Relaxed point defects in Mg2SiGeP4 (I-4)

Each is one defect in a periodic cell, named by the atoms that it adds and removes. Nearby atoms may have rearranged, and its site needn't be the most stable one. Unless it was free, the lattice is the bulk crystal's, which may come from another functional.

One interstitial P atom (Ge6Mg12P25Si6, charge -2, atomic moments summing to 0.5 μB), loosely relaxed in r2SCAN+rVV10:
49
Lattice="-8.6083 2.8694 -5.1736 -2.8694 8.6083 5.1736 2.8694 8.6083 -5.1736" pbc="T T T"
Mg -5.815 8.584 -7.82
Ge -2.958 11.488 -7.722
P -7.091 6.81 -6.531
P -7.062 12.682 -6.452
P -4.369 10.179 -6.42
Si -5.678 5.749 -5.187
Si -5.732 11.432 -5.161
Mg -2.832 8.629 -5.104
Mg -2.938 14.41 -5.071
Si -0.361 11.503 -4.916
P 1.302 7.297 -3.978
P -6.984 9.958 -3.994
P -6.994 15.824 -3.953
P -6.945 4.395 -3.901
P -4.438 7.074 -3.878
P -4.538 12.851 -3.84
P -1.472 10.139 -3.55
Mg -2.824 5.504 -2.668
Mg -8.643 5.731 -2.654
Mg -8.581 11.47 -2.747
Ge -5.751 8.524 -2.62
Ge 0.001 8.606 -2.564
Ge -5.766 14.382 -2.57
Mg -3.043 11.6 -2.177
P -1.457 7.223 -1.374
P -4.243 15.782 -1.441
P -7.266 7.347 -1.269
P -9.962 9.897 -1.297
P -7.216 13.074 -1.295
P -1.445 13.322 -1.281
P -4.416 4.149 -1.179
P -4.364 9.719 -1.199
P -1.913 1.578 -0.834
Mg 0.077 11.592 -0.22
Mg -11.387 11.66 -0.159
Mg -0.021 5.541 -0.124
Si -2.791 8.52 -0.125
Si -2.834 14.624 -0.126
Si -8.654 8.619 -0.036
Mg -5.743 11.444 0.068
P -1.397 9.941 0.826
P -4.116 13.154 0.849
P -7.511 10.072 1.203
P -1.749 4.261 1.277
P -4.053 7.298 1.255
Mg -5.705 8.853 2.414
P -4.391 11.342 2.455
Ge -2.829 5.841 2.558
Ge -2.287 10.548 2.898

One interstitial Mg atom (Ge6Mg13P24Si6, charge +1, atomic moments summing to 0.4 μB), relaxed in r2SCAN+rVV10:
49
Lattice="-8.6083 2.8694 -5.1736 -2.8694 8.6083 5.1736 2.8694 8.6083 -5.1736" pbc="T T T"
Mg -5.703 11.465 -10.293
Mg -5.722 8.625 -7.749
Ge -2.86 11.477 -7.724
P -7.124 12.712 -6.481
P -7.071 6.999 -6.363
P -4.342 10.265 -6.405
Mg -2.87 8.593 -5.203
Si -5.754 11.504 -5.202
Mg -8.488 14.367 -5.182
Si -5.709 5.741 -5.121
Mg -8.587 8.623 -5.146
P -1.195 10.032 -3.972
P -4.558 12.958 -3.999
P -6.938 4.342 -3.882
P 1.245 7.126 -3.901
P -4.482 7.159 -3.884
P -6.963 10.123 -3.918
P -6.952 15.857 -3.897
Mg -2.87 11.515 -2.934
Mg -8.567 5.762 -2.585
Ge -5.763 8.632 -2.625
Ge 0.005 8.6 -2.6
Ge -5.74 14.367 -2.583
Mg -2.939 5.78 -2.47
Mg -8.538 11.469 -2.517
P -4.216 9.884 -1.306
P -1.52 13.115 -1.282
P -4.254 15.582 -1.27
P -1.461 1.606 -1.189
P -4.272 4.082 -1.195
P -7.195 7.434 -1.25
P -1.433 7.378 -1.241
P -9.975 9.864 -1.244
P -7.191 13.154 -1.228
Mg -2.879 11.503 -0.073
Si -2.84 2.869 0.021
Mg -5.732 5.789 -0.022
Si -8.595 8.637 0.012
Si -2.845 8.572 -0.006
Si -2.889 14.385 0.023
Mg -5.847 11.486 0.053
P -1.595 4.265 1.248
P -4.074 7.219 1.24
P -7.372 9.986 1.323
P -1.593 9.982 1.328
P -4.131 13.003 1.391
Ge -2.799 5.766 2.548
Mg -5.696 8.597 2.596
Ge -2.844 11.484 2.775

One interstitial Si atom (Ge6Mg12P24Si7, charge +4), relaxed in r2SCAN+rVV10:
49
Lattice="-8.6083 2.8694 -5.1736 -2.8694 8.6083 5.1736 2.8694 8.6083 -5.1736" pbc="T T T"
Mg -5.711 11.486 -10.248
Mg -5.694 8.647 -7.699
Ge -2.854 11.486 -7.73
P -7.083 7.009 -6.36
P -4.333 10.309 -6.391
P -7.145 12.733 -6.447
Mg -2.865 8.645 -5.219
Si -5.751 11.535 -5.196
Si 0.025 11.46 -5.164
Si -5.726 5.76 -5.103
Mg -8.596 8.616 -5.119
Mg -8.432 14.39 -5.125
P -1.179 10.03 -3.953
P -6.927 4.35 -3.874
P -4.493 7.225 -3.919
P -7.002 10.179 -3.924
P -4.558 12.956 -3.949
P -6.941 15.895 -3.87
P 1.273 7.144 -3.84
Mg -2.873 11.484 -2.972
Ge -5.836 8.657 -2.698
Mg -2.968 5.773 -2.577
Ge 0.017 8.62 -2.575
Ge -5.721 14.404 -2.577
Mg -8.517 5.744 -2.525
Mg -8.573 11.511 -2.509
P -4.22 4.077 -1.253
P -1.425 7.323 -1.289
P -7.208 13.202 -1.25
P -1.475 1.578 -1.201
P -7.144 7.478 -1.225
P -10.058 9.836 -1.241
P -4.154 9.875 -1.189
P -1.562 13.059 -1.194
P -4.255 15.607 -1.24
Si -2.865 11.475 -0.153
Mg -5.727 5.723 -0.068
Si -2.856 8.431 -0.005
Si -8.596 8.653 0.013
Mg -5.911 11.478 0.029
Si -2.847 14.483 0.029
P -1.747 10.07 1.218
P -3.984 12.87 1.236
P -1.568 4.189 1.275
P -4.112 7.125 1.28
P -7.385 9.991 1.32
Ge -2.731 5.707 2.485
Mg -5.716 8.59 2.576
Ge -2.854 11.476 2.852

One interstitial Si atom (Ge6Mg12P24Si7, charge +3, atomic moments summing to 0.5 μB), relaxed in r2SCAN+rVV10:
49
Lattice="-8.6083 2.8694 -5.1736 -2.8694 8.6083 5.1736 2.8694 8.6083 -5.1736" pbc="T T T"
Mg -5.706 11.48 -10.262
Mg -5.705 8.637 -7.72
Ge -2.857 11.484 -7.728
P -7.14 12.71 -6.458
P -7.078 7.013 -6.351
P -4.335 10.287 -6.401
Mg -2.87 8.622 -5.212
Si -5.748 11.515 -5.196
Mg -8.447 14.373 -5.152
Si -5.72 5.757 -5.105
Mg -8.597 8.621 -5.113
Si 0.017 11.479 -5.145
P -1.189 10.027 -3.962
P -4.555 12.955 -3.971
P -6.933 4.353 -3.873
P 1.266 7.13 -3.873
P -4.49 7.199 -3.896
P -6.98 10.153 -3.909
P -6.948 15.88 -3.884
Mg -2.87 11.496 -2.944
Mg -2.949 5.754 -2.553
Ge -5.805 8.64 -2.649
Ge 0.014 8.607 -2.594
Ge -5.728 14.39 -2.588
Mg -8.553 5.748 -2.549
Mg -8.554 11.501 -2.506
P -1.428 7.333 -1.288
P -4.255 15.603 -1.264
P -1.479 1.598 -1.181
P -4.243 4.082 -1.231
P -7.18 7.451 -1.238
P -10.02 9.86 -1.24
P -4.148 9.903 -1.244
P -1.555 13.044 -1.244
P -7.195 13.191 -1.24
Mg -5.73 5.754 -0.051
Si -2.861 11.474 -0.103
Si -2.851 8.477 -0.022
Si -8.598 8.649 0.009
Mg -5.876 11.478 0.019
Si -2.853 14.451 -0.003
P -1.597 4.235 1.284
P -4.103 7.173 1.27
P -7.38 10 1.308
P -1.704 10.045 1.258
P -4.011 12.9 1.274
Ge -2.777 5.745 2.536
Mg -5.714 8.611 2.58
Ge -2.847 11.477 2.849

One interstitial Ge atom (Ge7Mg12P24Si6, charge +4), relaxed in r2SCAN+rVV10:
49
Lattice="-8.6083 2.8694 -5.1736 -2.8694 8.6083 5.1736 2.8694 8.6083 -5.1736" pbc="T T T"
Mg -5.708 11.5 -10.273
Mg -5.683 8.662 -7.683
Ge -2.868 11.487 -7.729
P -7.078 6.993 -6.384
P -4.328 10.316 -6.367
P -7.151 12.751 -6.421
Mg -8.598 8.614 -5.165
Mg -2.855 8.647 -5.207
Si -5.757 11.536 -5.183
Si -5.729 5.749 -5.118
Mg -8.418 14.38 -5.046
P -6.935 4.353 -3.878
P -4.501 7.212 -3.943
P -1.175 10.041 -3.941
P -7.012 10.158 -3.944
P -4.566 12.958 -3.93
P 1.298 7.181 -3.817
P -6.917 15.909 -3.84
Mg -2.86 11.505 -2.984
Ge -5.846 8.63 -2.722
Mg -2.978 5.78 -2.587
Ge 0.02 8.638 -2.559
Ge -5.706 14.415 -2.55
Mg -8.539 5.742 -2.535
Mg -8.552 11.482 -2.503
P -4.224 4.079 -1.265
P -1.44 7.335 -1.303
P -7.203 13.191 -1.254
P -1.492 1.577 -1.217
P -7.154 7.464 -1.233
P -10.064 9.831 -1.248
P -4.252 9.807 -1.187
P -1.448 13.127 -1.167
P -4.233 15.614 -1.221
Ge -2.861 11.464 -0.215
Mg -5.744 5.707 -0.077
Si -2.849 2.856 0.002
Si -2.887 8.411 -0.006
Si -8.597 8.652 0.004
Si -2.802 14.51 0.044
Mg -5.912 11.492 0.057
P -1.559 4.196 1.245
P -4.129 7.101 1.274
P -7.401 9.996 1.318
P -1.755 10.015 1.251
P -3.969 12.917 1.257
Ge -2.733 5.701 2.47
Mg -5.723 8.587 2.553
Ge -2.863 11.467 2.841

One interstitial Ge atom (Ge7Mg12P24Si6, charge +2), loosely relaxed in r2SCAN+rVV10:
49
Lattice="-8.6083 2.8694 -5.1736 -2.8694 8.6083 5.1736 2.8694 8.6083 -5.1736" pbc="T T T"
Mg -5.723 11.466 -10.277
Mg -5.704 8.665 -7.787
Mg -5.746 14.346 -7.71
P -4.301 10.29 -6.462
P -7.115 7.107 -6.368
P -7.149 12.7 -6.395
Si -5.779 5.796 -5.156
Si -5.707 11.493 -5.181
Mg -8.582 14.397 -5.171
Mg -8.621 8.641 -5.072
Mg -2.92 8.663 -5.124
Si -0.011 11.531 -5.091
Mg -2.879 14.381 -5.099
P -6.957 4.368 -3.895
P -4.499 7.141 -3.909
P 1.189 7.108 -3.918
P -6.923 10.105 -3.893
P -1.217 10.073 -3.899
P -4.518 12.883 -3.869
P -6.929 15.905 -3.949
Mg -8.68 11.461 -2.701
Ge -5.68 2.956 -2.561
Mg -2.882 5.712 -2.607
Ge -5.762 8.565 -2.612
Ge 0.019 8.61 -2.582
Mg -2.815 11.521 -2.607
Ge -5.792 14.381 -2.643
Ge 0.011 14.397 -2.512
Mg -3.01 17.074 -2.233
P -7.429 13.252 -1.455
P -1.426 7.323 -1.286
P -4.21 9.788 -1.34
P -1.46 1.686 -1.165
P -4.253 4.154 -1.179
P -7.19 7.382 -1.242
P -9.969 9.897 -1.225
P -1.473 13.149 -1.24
P -4.431 15.461 -1.107
Mg -5.894 11.663 -0.473
Si -2.803 8.538 -0.058
Si -8.538 8.653 -0.016
Si -2.904 14.29 0.026
P -1.681 10.05 1.218
P -4.156 12.83 1.246
P -1.646 4.308 1.342
P -4.118 7.291 1.332
P -7.261 10.07 1.262
Ge -4.62 10.096 1.252
Ge -2.781 11.559 2.713

One interstitial Ge atom (Ge7Mg12P24Si6, charge +3, atomic moments summing to 0.5 μB), relaxed in r2SCAN+rVV10:
49
Lattice="-8.6083 2.8694 -5.1736 -2.8694 8.6083 5.1736 2.8694 8.6083 -5.1736" pbc="T T T"
Mg -5.703 11.491 -10.28
Mg -5.699 8.644 -7.7
Ge -2.861 11.478 -7.729
P -7.073 6.994 -6.363
P -4.329 10.292 -6.383
P -7.148 12.722 -6.432
Mg -2.871 8.627 -5.187
Si -5.751 11.514 -5.184
Si 0.015 11.482 -5.152
Si -5.722 5.738 -5.112
Mg -8.596 8.612 -5.146
Mg -8.452 14.387 -5.122
P -6.937 4.346 -3.872
P -4.499 7.182 -3.908
P 1.288 7.159 -3.85
P -1.18 10.036 -3.949
P -6.987 10.13 -3.928
P -4.561 12.951 -3.948
P -6.942 15.889 -3.865
Mg -2.861 11.504 -2.946
Ge -5.831 8.601 -2.667
Mg -8.571 5.736 -2.557
Ge 0.017 8.618 -2.576
Ge -5.719 14.402 -2.571
Mg -2.959 5.763 -2.549
Mg -8.526 11.486 -2.508
P -1.435 7.337 -1.29
P -4.22 9.822 -1.281
P -1.476 13.144 -1.265
P -1.485 1.602 -1.191
P -4.249 4.08 -1.237
P -7.201 7.426 -1.24
P -10.015 9.866 -1.246
P -7.185 13.183 -1.24
P -4.251 15.617 -1.243
Ge -2.856 11.475 -0.166
Mg -5.746 5.737 -0.051
Si -2.874 8.463 -0.026
Si -8.6 8.645 0.007
Mg -5.863 11.477 0.03
Si -2.822 14.487 0.01
P -1.59 4.237 1.267
P -4.12 7.16 1.265
P -7.383 10 1.304
P -1.703 9.996 1.293
P -4.005 12.954 1.304
Ge -2.757 5.762 2.513
Mg -5.72 8.612 2.578
Ge -2.852 11.475 2.833

One interstitial Ge atom (Ge7Mg12P24Si6, charge +1, atomic moments summing to 0.5 μB), loosely relaxed in r2SCAN+rVV10:
49
Lattice="-8.6083 2.8694 -5.1736 -2.8694 8.6083 5.1736 2.8694 8.6083 -5.1736" pbc="T T T"
Mg -5.714 8.685 -7.776
Mg -5.718 14.32 -7.705
P -7.148 7.056 -6.458
P -4.299 10.309 -6.445
P -7.143 12.735 -6.361
Si -5.802 5.803 -5.199
Si -5.715 11.497 -5.166
Mg -2.915 8.692 -5.097
Si 0.008 11.507 -5.131
Mg -8.604 14.394 -5.128
Mg -2.832 14.381 -5.071
P -6.962 4.37 -3.919
P -4.535 7.15 -3.932
P 1.241 7.213 -3.909
P -6.946 10.081 -3.928
P -1.212 10.109 -3.87
P -4.517 12.893 -3.862
P -6.941 15.892 -3.922
Mg -8.663 11.439 -2.683
Ge -5.685 2.973 -2.561
Mg -2.863 5.754 -2.638
Ge -5.78 8.569 -2.609
Mg -2.831 11.533 -2.553
Ge 0.069 14.301 -2.551
Ge -5.786 14.381 -2.615
Ge 0.019 8.644 -2.547
Mg -2.964 16.973 -2.244
P -7.402 13.218 -1.426
P -1.464 7.361 -1.271
P -4.261 9.801 -1.328
P -1.49 1.658 -1.241
P -4.224 4.178 -1.204
P -7.177 7.353 -1.221
P -9.957 9.846 -1.237
P -1.457 13.157 -1.213
P -4.437 15.489 -1.076
Mg -5.778 11.786 -0.343
Mg -0.014 5.75 0.02
Si -8.547 8.621 -0.009
Si -2.859 8.562 -0.014
Mg -11.438 11.49 -0.011
Si -2.839 14.383 0.046
Ge -4.884 9.99 1.226
P -1.672 10.02 1.23
P -4.095 12.962 1.206
P -1.575 4.23 1.297
P -7.324 10.03 1.298
P -4.071 7.239 1.408
Ge -2.853 11.531 2.595

P in place of one Mg atom (Ge6Mg11P25Si6, charge +3), relaxed in r2SCAN+rVV10:
48
Lattice="-8.6083 2.8694 -5.1736 -2.8694 8.6083 5.1736 2.8694 8.6083 -5.1736" pbc="T T T"
Mg -5.697 8.604 -7.678
Ge -2.91 11.342 -7.702
Mg -5.81 14.385 -7.746
P -7.17 6.948 -6.438
P -7.102 12.736 -6.388
P -4.346 10.191 -6.3
Si -5.799 5.685 -5.246
Mg -8.576 14.402 -5.194
Si -0.012 11.433 -5.089
Si -5.746 11.489 -5.129
Si -5.788 17.281 -5.074
Mg -2.951 8.48 -5.007
P -7.152 4.183 -3.964
P 1.418 7.261 -3.977
P -1.236 10.035 -3.9
P -7.001 10.068 -3.931
P -4.503 12.915 -3.927
P -6.992 15.853 -3.87
P -4.686 6.964 -3.778
Mg -2.845 5.7 -2.596
Ge -5.81 8.634 -2.571
Ge 0.066 8.694 -2.572
Mg -8.574 11.54 -2.637
Mg -2.881 11.495 -2.629
Ge -5.724 14.37 -2.585
Mg -2.897 17.143 -2.627
P -1.43 7.375 -1.354
P -4.208 4.006 -1.304
P -7.349 7.486 -1.266
P -4.27 9.845 -1.307
P -7.194 13.117 -1.257
P -1.446 13.131 -1.317
P -1.338 1.481 -1.2
P -10.15 10.023 -1.209
P -4.286 15.597 -1.2
Mg -5.765 5.748 -0.101
Si -2.835 8.627 -0.102
Si -2.799 14.362 -0.085
Mg -0.02 5.749 -0.036
Mg -5.671 11.531 -0.011
P -0.008 17.21 -0.007
P -4.117 7.245 1.127
P -1.645 4.309 1.249
P -1.585 9.993 1.162
P -7.351 10.05 1.262
P -3.988 13.001 1.286
Ge -2.965 5.799 2.507
Ge -2.76 11.419 2.526

P in place of one Mg atom (Ge6Mg11P25Si6, charge +1), loosely relaxed in r2SCAN+rVV10:
48
Lattice="-8.6083 2.8694 -5.1736 -2.8694 8.6083 5.1736 2.8694 8.6083 -5.1736" pbc="T T T"
Mg -5.834 14.322 -7.859
Mg -5.681 8.629 -7.797
Ge -2.951 11.379 -7.802
P -7.149 6.976 -6.508
P -4.369 10.222 -6.376
P -7.136 12.754 -6.384
Si -5.828 5.679 -5.277
Mg -2.906 8.556 -5.122
Si -5.761 11.481 -5.14
Mg -8.61 14.361 -5.089
Mg -2.881 14.356 -5.106
Si -5.632 17.102 -5.12
P -7.196 4.135 -4.08
P 1.44 7.327 -4.031
P -4.623 7.03 -3.941
P -7.001 10.053 -3.915
P -1.271 10.134 -3.94
P -4.506 12.844 -3.861
P -6.917 15.786 -3.858
Mg -2.88 5.753 -2.64
Ge -5.766 8.568 -2.603
Ge 0.056 8.739 -2.646
Mg -8.622 11.441 -2.562
Mg -2.878 11.467 -2.521
Ge -5.72 14.311 -2.539
Mg -2.807 17.26 -2.488
P -4.396 4.173 -1.369
P -1.435 7.409 -1.369
P -7.211 7.284 -1.312
P -4.29 9.795 -1.257
P -1.416 13.131 -1.253
P -7.217 13.075 -1.244
P -4.252 15.584 -1.229
P -1.52 1.745 -1.078
P -9.934 9.803 -1.072
Mg -0.013 5.755 -0.068
Si -2.776 14.398 -0.05
Si -3.012 3.022 -0.016
Si -2.842 8.6 -0.027
Mg -5.701 11.491 0.026
P -1.685 4.352 1.231
P -4.069 7.245 1.291
P -7.323 9.971 1.292
P -1.651 9.985 1.287
P -4.019 13.024 1.26
Ge -2.831 5.801 2.635
Ge -2.906 11.455 2.601
P -2.839 8.563 4.914

P in place of one Mg atom (Ge6Mg11P25Si6, charge +2, atomic moments summing to 0.5 μB), loosely relaxed in r2SCAN+rVV10:
48
Lattice="-8.6083 2.8694 -5.1736 -2.8694 8.6083 5.1736 2.8694 8.6083 -5.1736" pbc="T T T"
Ge -2.929 11.363 -7.752
Mg -5.822 14.353 -7.792
Mg -5.687 8.612 -7.723
P -7.165 6.959 -6.47
P -7.12 12.743 -6.379
P -4.356 10.214 -6.335
Si -5.819 5.678 -5.259
Si -0.076 11.54 -5.151
Mg -2.894 14.353 -5.184
Mg -2.921 8.527 -5.069
Si -5.754 11.485 -5.126
Mg -8.595 14.375 -5.128
Si -5.711 17.186 -5.097
P -7.177 4.157 -4.01
P 1.442 7.294 -3.995
P -4.648 7.005 -3.875
P -7.001 10.058 -3.919
P -1.247 10.092 -3.924
P -4.503 12.875 -3.882
P -6.954 15.818 -3.857
Mg -2.866 5.731 -2.625
Ge -5.782 8.597 -2.589
Ge 0.062 8.719 -2.61
Mg -8.597 11.491 -2.602
Mg -2.877 11.476 -2.565
Ge -5.722 14.339 -2.557
Mg -2.861 17.196 -2.577
P -1.432 7.394 -1.365
P -4.314 4.102 -1.337
P -7.272 7.38 -1.285
P -4.282 9.818 -1.276
P -1.426 13.127 -1.279
P -1.473 1.643 -1.181
P -10.022 9.885 -1.158
P -7.209 13.095 -1.25
P -4.266 15.592 -1.216
Mg -0.016 5.756 -0.054
Si -2.839 8.609 -0.062
Si -2.779 14.388 -0.068
Mg -5.687 11.514 0.007
P -1.659 4.327 1.235
P -4.09 7.237 1.213
P -1.628 9.988 1.234
P -7.342 10.013 1.269
P -4.002 13.022 1.263
Ge -2.896 5.789 2.568
Ge -2.845 11.446 2.558
P -2.841 8.576 5.049

Mg in place of one P atom (Ge6Mg13P23Si6, charge +1), relaxed in r2SCAN+rVV10:
48
Lattice="-8.6083 2.8694 -5.1736 -2.8694 8.6083 5.1736 2.8694 8.6083 -5.1736" pbc="T T T"
Mg -5.627 8.704 -7.794
Ge -3.124 11.643 -7.45
P -7.183 7.16 -6.588
P -7.002 12.65 -6.436
P -4.285 10.113 -6.185
Si -5.934 5.859 -5.28
Mg -8.495 14.342 -5.227
Si -5.712 11.394 -5.077
Si 0.042 11.474 -5.101
Mg -2.808 8.486 -5.001
Mg -2.794 14.362 -5.01
P -4.596 7.051 -3.897
P 1.248 7.131 -3.926
P -6.982 10.035 -3.855
P -1.176 10.071 -3.855
P -4.472 12.832 -3.856
P -6.931 15.831 -3.918
Mg -8.547 11.578 -2.74
Mg -8.329 5.539 -2.646
Mg -2.922 5.7 -2.584
Ge -5.719 8.569 -2.558
Ge 0.055 8.609 -2.562
Ge -5.682 14.37 -2.602
Mg -2.834 11.454 -2.521
P -1.432 1.728 -1.277
P -1.5 7.394 -1.28
P -9.853 9.865 -1.28
P -7.29 13.261 -1.292
P -4.198 15.631 -1.287
P -7.143 7.327 -1.209
P -4.305 9.835 -1.206
P -1.401 13.14 -1.233
P -4.232 4.101 -1.141
Mg -0.682 16.629 -0.869
Mg -5.822 11.545 -0.082
Mg -0.027 5.779 -0.011
Si -8.545 8.586 0.037
Si -2.848 8.648 0.013
Si -2.863 14.356 -0.003
Mg -9.289 11.955 0.329
P -1.625 10.09 1.211
P -4.157 12.969 1.174
P -1.488 4.18 1.32
P -7.538 10.204 1.269
P -4.016 7.292 1.424
Mg -5.864 8.824 2.501
Ge -2.873 11.575 2.515
Ge -2.761 5.679 2.58

Mg in place of one P atom (Ge6Mg13P23Si6, charge +3), loosely relaxed in r2SCAN+rVV10:
48
Lattice="-8.6083 2.8694 -5.1736 -2.8694 8.6083 5.1736 2.8694 8.6083 -5.1736" pbc="T T T"
Mg -5.753 11.371 -10.227
Mg -5.671 8.54 -7.925
Ge -2.989 11.458 -7.773
Mg -6.493 15.003 -6.881
P -7.062 12.605 -6.565
P -7.253 6.976 -6.522
P -4.334 10.099 -6.443
Si -5.517 6.065 -5.663
Mg -2.793 8.531 -5.181
Si -5.722 11.387 -5.249
Si 0.046 11.467 -5.131
Mg -2.745 14.277 -5.051
P -6.913 15.686 -4.125
P -1.192 10.034 -3.951
P -7.005 10.072 -3.978
P -4.466 12.77 -4.007
P -4.578 7.007 -3.911
P 1.175 7.025 -3.92
Mg -6.665 5.409 -3.054
Ge -5.722 8.685 -2.681
Ge -5.647 14.28 -2.738
Mg -2.833 5.604 -2.598
Ge -0.022 8.543 -2.635
Mg -8.646 11.42 -2.638
Mg -2.818 11.44 -2.638
Mg -2.865 17.269 -2.461
P -7.216 13.108 -1.423
P -4.274 4.011 -1.259
P -7.045 7.362 -1.273
P -1.54 7.355 -1.327
P -4.272 9.848 -1.319
P -1.418 13.075 -1.296
P -4.27 15.491 -1.307
P -9.952 9.837 -1.204
P -1.358 1.634 -1.133
Si -2.933 8.568 -0.06
Mg -5.793 11.451 -0.063
Si -2.877 14.243 -0.061
Mg -0.057 5.793 -0.038
Si -8.521 8.624 0.016
Mg -0.114 11.266 -0.025
P -1.69 9.894 1.241
P -4.126 12.858 1.184
P -1.626 4.321 1.281
P -4.147 7.279 1.308
P -7.364 10.027 1.3
Ge -2.917 11.382 2.492
Ge -2.896 5.817 2.586

Mg in place of one P atom (Ge6Mg13P23Si6, charge +5), relaxed in r2SCAN+rVV10:
48
Lattice="-8.6083 2.8694 -5.1736 -2.8694 8.6083 5.1736 2.8694 8.6083 -5.1736" pbc="T T T"
Mg -5.703 8.544 -7.806
Mg -5.952 14.564 -7.514
Ge -2.59 11.066 -7.196
P -7.317 6.976 -6.484
P -7.076 12.653 -6.429
P -4.39 10.128 -6.317
Si -5.585 6.119 -5.586
Mg -8.577 14.331 -5.217
Si -5.712 11.498 -5.096
Mg -2.894 14.388 -5.064
Si -5.72 17.216 -5.136
Si 0.073 11.529 -5.044
Mg -2.837 8.518 -4.916
P -6.961 10.024 -4.011
P -1.151 10.097 -3.871
P -6.929 15.785 -3.946
P -4.631 6.967 -3.838
P 1.145 7.022 -3.765
P -4.435 12.822 -3.837
Mg -8.648 11.466 -2.937
Ge -5.589 14.409 -2.662
Mg -2.837 5.649 -2.602
Ge -5.784 8.622 -2.63
Ge -0.009 8.605 -2.537
Mg -2.742 11.491 -2.507
Mg -2.873 17.29 -2.499
P -7.307 13.163 -1.465
P -4.288 9.83 -1.372
P -1.572 7.41 -1.319
P -1.439 1.726 -1.196
P -7.167 7.424 -1.209
P -9.906 9.96 -1.217
P -1.394 13.206 -1.205
P -4.288 15.61 -1.193
P -4.252 4.128 -1.107
Mg -5.653 11.537 -0.191
Mg -0.463 16.895 -0.23
Mg -0.071 5.847 -0.093
Si -2.953 8.626 -0.064
Si -2.895 14.327 0.02
Mg -8.777 11.845 0.096
P -1.691 10.029 1.114
P -4.152 12.909 1.194
P -1.604 4.415 1.296
P -4.152 7.307 1.297
P -7.372 10.127 1.272
Ge -2.919 11.419 2.453
Ge -2.916 5.853 2.579

Mg in place of one P atom (Ge6Mg13P23Si6, charge -1), loosely relaxed in r2SCAN+rVV10:
48
Lattice="-8.6083 2.8694 -5.1736 -2.8694 8.6083 5.1736 2.8694 8.6083 -5.1736" pbc="T T T"
Mg -5.641 8.693 -7.847
Ge -3.136 11.664 -7.348
P -7.161 7.165 -6.586
P -6.969 12.628 -6.506
P -4.336 10.076 -6.179
Si -5.888 5.933 -5.214
Mg 2.531 8.615 -5.217
Si -5.764 11.383 -5.088
Mg -2.79 8.505 -5.015
P -6.978 15.803 -3.981
P 1.175 7.055 -3.935
P -1.121 10.031 -3.888
P -4.493 12.835 -3.923
P -4.547 7.132 -3.835
P -7.05 10.066 -3.824
Mg -8.152 5.271 -2.901
Mg -8.655 11.582 -2.662
Mg -2.812 11.459 -2.625
Ge -5.726 14.344 -2.644
Mg -2.923 5.689 -2.532
Ge 0.049 8.541 -2.549
Ge -5.765 8.603 -2.536
P -1.48 1.679 -1.445
P -7.25 7.352 -1.269
P -4.299 9.884 -1.256
P -1.442 13.16 -1.322
P -4.262 15.608 -1.326
P -1.506 7.383 -1.235
P -10.051 10.013 -1.156
P -7.299 13.26 -1.242
P -4.184 4.036 -1.089
Mg 0.099 11.474 -0.208
Si -2.898 14.335 -0.08
Mg -0.055 5.71 0.04
Mg -5.711 5.751 0.024
Si -8.632 8.651 -0.003
Si -2.896 8.651 -0.014
Mg -5.822 11.496 0.002
Si -2.715 2.819 0.056
Mg -9.07 12.02 0.437
P -1.616 10.102 1.136
P -4.165 12.975 1.183
P -4.074 7.243 1.254
P -7.554 10.132 1.345
P -1.41 4.057 1.387
Mg -5.782 8.663 2.46
Ge -2.849 11.565 2.486
Ge -2.749 5.758 2.551

Mg in place of one P atom (Ge6Mg13P23Si6, charge +2, atomic moments summing to 0.5 μB), loosely relaxed in r2SCAN+rVV10:
48
Lattice="-8.6083 2.8694 -5.1736 -2.8694 8.6083 5.1736 2.8694 8.6083 -5.1736" pbc="T T T"
Mg -5.648 8.679 -7.784
Ge -3.055 11.603 -7.5
P -7.21 7.114 -6.551
P -7.037 12.651 -6.429
P -4.303 10.148 -6.238
Si -5.798 5.942 -5.323
Mg -8.513 14.346 -5.226
Si -5.716 11.418 -5.095
Si 0.037 11.478 -5.11
Si -5.677 17.188 -5.132
Mg -2.796 8.535 -5.03
Mg -2.805 14.37 -4.994
P -4.563 7.085 -3.876
P 1.226 7.106 -3.902
P -6.968 10.034 -3.883
P -1.179 10.086 -3.859
P -6.941 15.823 -3.913
P -4.481 12.829 -3.848
Mg -8.562 11.548 -2.785
Mg -8.445 5.616 -2.579
Mg -2.889 5.701 -2.573
Ge -5.73 8.594 -2.552
Ge 0.039 8.608 -2.567
Ge -5.68 14.373 -2.614
Mg -2.827 11.46 -2.516
P -1.503 7.403 -1.277
P -9.843 9.859 -1.283
P -7.291 13.213 -1.301
P -4.228 15.612 -1.268
P -1.425 1.713 -1.248
P -7.139 7.333 -1.203
P -4.295 9.836 -1.217
P -1.406 13.147 -1.226
P -4.249 4.122 -1.146
Mg -0.66 16.615 -0.82
Mg -5.791 11.523 -0.07
Mg -0.035 5.798 -0.011
Si -2.86 8.642 0.015
Si -2.877 14.341 0.007
Mg -9.213 11.934 0.266
P -1.629 10.082 1.199
P -4.157 12.952 1.194
P -1.516 4.213 1.3
P -7.501 10.173 1.272
P -4.03 7.296 1.428
Mg -5.854 8.794 2.535
Ge -2.884 11.529 2.511
Ge -2.784 5.693 2.582
